Relaxed structures: C2/m As2Te3(201) on F-43m BP(110)

2 cells of As2Te3(201) on 7 of BP(110), with [010] along [1-11]; the film is strained by +1.9% and −4.0% in the plane and +1.9% along its normal. The learned potential PET-MAD placed the film on the substrate, for up to three pairs of terminations. DFT then relaxed up to 6 Å on each side of the interface, with the rest of the substrate held and the rest of the film rigid, and the same atoms of each slab alone.

The interface (32 As, 98 B, 98 P and 48 Te atoms), relaxed in r2SCAN+rVV10:
276
Lattice="-6.4021 4.527 0 -9.6031 -9.0539 0 0 0 60.48" pbc="T T F"
P -9.603 -7.967 7.753
P -12.804 -3.44 7.753
P -9.603 -3.44 7.753
P -6.402 -3.44 7.753
P -9.603 1.087 7.753
P -6.402 1.087 7.753
P -3.201 1.087 7.753
B -11.203 -7.024 8.223
B -8.002 -7.024 8.223
B -11.203 -2.498 8.223
B -8.002 -2.498 8.223
B -4.801 -2.498 8.223
B -8.002 2.029 8.223
B -4.801 2.029 8.223
B -9.603 -9.05 9.471
P -14.405 -5.627 9.494
P -11.203 -5.627 9.494
P -8.002 -5.627 9.494
B -12.804 -4.523 9.471
B -9.603 -4.523 9.471
B -6.402 -4.523 9.471
P -11.203 -1.1 9.494
P -8.002 -1.1 9.494
P -4.801 -1.1 9.494
P -1.6 -1.1 9.494
B -9.603 0.004 9.471
B -6.402 0.004 9.471
B -3.201 0.004 9.471
P -9.602 -7.926 11.091
B -11.203 -6.792 11.104
B -8.002 -6.792 11.104
P -12.803 -3.399 11.091
P -9.602 -3.399 11.091
P -6.401 -3.399 11.091
B -11.203 -2.265 11.104
B -8.002 -2.265 11.104
B -4.801 -2.265 11.104
P -9.602 1.128 11.091
P -6.401 1.128 11.091
P -3.2 1.128 11.091
B -8.002 2.262 11.104
B -4.801 2.262 11.104
P -11.204 -5.659 12.698
P -8.003 -5.659 12.698
B -12.804 -4.527 12.698
B -9.603 -4.527 12.698
B -6.402 -4.527 12.698
P -11.204 -1.132 12.698
P -8.003 -1.132 12.698
P -4.802 -1.132 12.698
P -1.601 -1.132 12.698
B -9.603 0 12.698
B -6.402 0 12.698
B -3.201 0 12.698
B 0 0 12.698
P -4.802 3.395 12.698
P -9.603 -7.922 14.298
B -11.204 -6.79 14.298
B -8.003 -6.79 14.298
P -12.804 -3.395 14.298
P -9.603 -3.395 14.298
P -6.402 -3.395 14.298
B -11.204 -2.264 14.298
B -8.003 -2.263 14.298
B -4.802 -2.264 14.298
P -9.603 1.132 14.298
P -6.402 1.132 14.298
P -3.201 1.132 14.298
B -8.003 2.264 14.298
B -4.802 2.264 14.298
P -11.204 -5.659 15.899
P -8.003 -5.659 15.899
B -12.804 -4.527 15.899
B -9.603 -4.527 15.899
B -6.402 -4.527 15.899
P -11.204 -1.132 15.899
P -8.003 -1.132 15.899
P -4.802 -1.132 15.899
P -1.601 -1.132 15.899
B -9.603 0 15.899
B -6.402 0 15.899
B -3.201 0 15.899
B 0 0 15.899
P -4.802 3.395 15.899
P -9.603 -7.922 17.499
B -11.204 -6.79 17.499
B -8.003 -6.79 17.499
P -12.804 -3.395 17.499
P -9.603 -3.395 17.499
P -6.402 -3.395 17.499
B -11.204 -2.264 17.499
B -8.003 -2.263 17.499
B -4.802 -2.264 17.499
P -9.603 1.132 17.499
P -6.402 1.132 17.499
P -3.201 1.132 17.499
B -8.003 2.264 17.499
B -4.802 2.264 17.499
P -11.204 -5.659 19.1
P -8.003 -5.659 19.1
B -12.804 -4.527 19.1
B -9.603 -4.527 19.1
B -6.402 -4.527 19.1
P -11.204 -1.132 19.1
P -8.003 -1.132 19.1
P -4.802 -1.132 19.1
P -1.601 -1.132 19.1
B -9.603 0 19.1
B -6.402 0 19.1
B -3.201 0 19.1
B 0 0 19.1
P -4.802 3.395 19.1
P -9.603 -7.922 20.7
B -11.204 -6.79 20.7
B -8.003 -6.79 20.7
P -12.804 -3.395 20.7
P -9.603 -3.395 20.7
P -6.402 -3.395 20.7
B -11.204 -2.264 20.7
B -8.003 -2.263 20.7
B -4.802 -2.264 20.7
P -9.603 1.132 20.7
P -6.402 1.132 20.7
P -3.201 1.132 20.7
B -8.003 2.264 20.7
B -4.802 2.264 20.7
P -11.204 -5.659 22.301
P -8.003 -5.659 22.301
B -12.804 -4.527 22.301
B -9.603 -4.527 22.301
B -6.402 -4.527 22.301
P -11.204 -1.132 22.301
P -8.003 -1.132 22.301
P -4.802 -1.132 22.301
P -1.601 -1.132 22.301
B -9.603 0 22.301
B -6.402 0 22.301
B -3.201 0 22.301
B 0 0 22.301
P -4.802 3.395 22.301
P -9.603 -7.923 23.905
B -11.204 -6.791 23.904
B -8.003 -6.788 23.905
P -12.809 -3.394 23.9
P -9.606 -3.39 23.898
P -6.403 -3.389 23.901
B -11.209 -2.259 23.9
B -8.003 -2.261 23.903
B -4.8 -2.262 23.893
P -9.602 1.134 23.896
P -6.404 1.13 23.911
P -3.196 1.127 23.914
B -8.001 2.265 23.902
B -4.801 2.258 23.904
P -11.212 -5.658 25.506
P -8.002 -5.65 25.51
B -12.818 -4.54 25.491
B -9.608 -4.537 25.485
B -6.405 -4.517 25.504
P -1.592 -1.153 25.522
P -11.209 -1.129 25.503
P -8.009 -1.132 25.509
P -4.798 -1.124 25.483
B -9.604 -0.002 25.487
B -6.403 -0.006 25.519
B -3.188 -0.008 25.525
P -4.807 3.375 25.515
B -6.401 4.514 25.5
P -9.604 -7.871 27.102
B -11.211 -6.787 27.107
B -8.003 -6.778 27.115
P -12.81 -3.364 27.091
P -9.622 -3.371 27.084
P -6.412 -3.353 27.129
B -11.219 -2.271 27.089
B -8.039 -2.255 27.119
B -4.782 -2.257 27.056
P -9.607 1.124 27.082
P -3.188 1.132 27.147
B -7.994 2.236 27.129
B -4.797 2.226 27.119
P -6.391 1.091 27.159
B -6.403 4.303 28.344
B -12.808 -4.754 28.363
B -9.603 -4.756 28.366
B -6.405 -4.763 28.409
B -9.725 -0.011 28.64
P -4.716 -1.137 28.651
B -6.422 -0.156 28.714
B -3.145 0.002 28.732
P -11.205 -5.689 28.819
P -11.233 -1.247 28.78
P -8.081 -1.164 28.76
P -1.576 -1.175 28.785
P -4.81 3.369 28.779
P -8.017 -5.703 28.853
Te -4.129 -2.952 30.273
Te -6.74 0.766 30.764
Te -3.075 1.209 30.805
As -8.451 -1.339 31.456
Te -6.466 4.274 31.729
As -4.817 -0.271 32.347
Te -9.176 -5.558 32.415
Te -12.313 -3.403 32.367
As -5.745 -4.495 32.466
As -8.076 2.302 33.021
As -13.988 -5.41 33.375
Te -6.963 -2.363 33.478
As -10.707 -7.793 33.715
Te -9.835 -0.107 33.78
As -7.027 -6.064 33.939
As -10.395 -4.036 34.32
Te -5.925 1.25 34.324
Te -2.787 -0.675 34.806
Te -15.094 -4.021 35.294
Te -11.745 -5.839 35.671
Te -8.243 -4.362 36.747
Te -11.444 -2.099 36.747
Te -4.527 -2.862 37.385
Te -7.728 -0.598 37.385
As -9.643 -6.236 37.979
As -12.844 -3.973 37.979
Te -3.947 1.086 38.141
Te -7.148 3.349 38.141
As -6.034 -4.771 38.684
As -9.235 -2.508 38.684
As -5.698 -1.108 39.262
As -8.899 1.156 39.262
Te -7.788 -6.965 39.801
Te -10.989 -4.702 39.801
As -2.082 0.362 39.957
As -5.283 2.625 39.957
Te -7.206 -3.009 40.563
Te -10.408 -0.745 40.563
Te -3.483 -1.504 41.202
Te -6.684 0.76 41.202
Te -3.114 2.165 42.539
Te -6.315 4.429 42.539
Te -9.001 -5.388 43.177
Te -12.202 -3.124 43.177
As -4.515 0.292 43.771
As -7.716 2.555 43.771
Te -5.221 -3.704 43.933
Te -8.421 -1.44 43.933
As -10.509 -7.297 44.476
As -13.71 -5.034 44.476
As -6.971 -5.897 45.054
As -10.172 -3.634 45.054
Te -2.659 -0.437 45.593
Te -5.861 1.826 45.593
As -6.556 -2.165 45.749
As -9.758 0.099 45.749
Te -8.48 -7.799 46.354
Te -11.681 -5.535 46.354
Te -7.958 -4.03 46.994
Te -11.159 -1.767 46.994
Te -4.41 -2.54 48.354
Te -7.611 -0.277 48.354
Te -3.971 1.321 48.951
Te -7.172 3.585 48.951
Te -9.833 -5.947 49.657
As -5.749 -4.388 49.671
Te -13.034 -3.683 49.657
As -8.95 -2.124 49.671
As -5.381 -0.585 50.254
As -8.582 1.678 50.254
As -1.919 0.826 50.871
As -5.12 3.089 50.871
As -7.998 -6.721 51.429
As -11.199 -4.458 51.429
Te -7.104 -2.906 51.476
Te -10.305 -0.643 51.476
Te -3.348 -1.089 52.159
Te -6.549 1.174 52.159
Te -9.334 -8.547 52.738
Te -12.535 -6.283 52.738

The strained slab of C2/m As2Te3(201) alone (32 As and 48 Te atoms), relaxed in r2SCAN+rVV10:
80
Lattice="-6.4021 4.527 0 -9.6031 -9.0539 0 0 0 35.84" pbc="T T F"
Te -3.712 -2.005 6.969
Te -6.913 0.259 6.969
Te -3.278 1.907 7.613
Te -6.48 4.171 7.612
As -5.017 -3.791 8.323
As -8.219 -1.527 8.323
Te -9.219 -5.436 8.38
Te -12.421 -3.173 8.381
As -4.722 -0.05 8.834
As -7.923 2.213 8.835
As -10.875 -7.694 9.504
As -14.077 -5.432 9.504
Te -6.342 -2.244 10.095
Te -9.543 0.019 10.096
As -7.357 -6.186 10.18
As -10.558 -3.923 10.18
Te -2.713 -0.611 10.751
Te -5.914 1.652 10.752
Te -8.699 -8.059 11.448
Te -11.901 -5.795 11.448
Te -8.306 -4.264 12.799
Te -11.507 -2.001 12.799
Te -4.59 -2.763 13.438
Te -7.791 -0.5 13.438
As -9.707 -6.138 14.031
As -12.908 -3.874 14.031
Te -4.01 1.184 14.193
Te -7.211 3.448 14.193
As -6.098 -4.673 14.736
As -9.299 -2.409 14.736
As -5.761 -1.009 15.314
As -8.962 1.254 15.314
Te -7.851 -6.867 15.853
Te -11.052 -4.603 15.853
As -2.145 0.46 16.009
As -5.346 2.723 16.009
Te -7.27 -2.911 16.615
Te -10.471 -0.647 16.615
Te -3.546 -1.405 17.254
Te -6.747 0.858 17.254
Te -12.781 -6.79 18.591
Te -15.982 -4.527 18.591
Te -9.064 -5.29 19.23
Te -12.265 -3.026 19.23
As -4.578 0.39 19.823
As -7.779 2.654 19.823
Te -5.284 -3.605 19.985
Te -8.485 -1.342 19.985
As -10.572 -7.199 20.528
As -13.773 -4.936 20.528
As -7.035 -5.799 21.106
As -10.236 -3.535 21.106
Te -2.723 -0.339 21.645
Te -5.924 1.924 21.645
As -6.62 -2.066 21.801
As -9.821 0.197 21.801
Te -8.543 -7.7 22.407
Te -11.744 -5.437 22.407
Te -8.021 -3.932 23.046
Te -11.222 -1.668 23.046
Te -4.473 -2.442 24.407
Te -7.674 -0.178 24.407
Te -4.034 1.42 25.003
Te -7.235 3.683 25.003
Te -9.896 -5.848 25.709
As -5.812 -4.289 25.723
Te -13.097 -3.585 25.709
As -9.013 -2.026 25.723
As -5.444 -0.487 26.306
As -8.645 1.777 26.306
As -1.982 0.924 26.924
As -5.183 3.188 26.924
As -8.061 -6.623 27.481
As -11.262 -4.359 27.481
Te -7.168 -2.808 27.529
Te -10.369 -0.544 27.529
Te -3.411 -0.991 28.212
Te -6.612 1.273 28.212
Te -9.397 -8.448 28.79
Te -12.598 -6.185 28.79
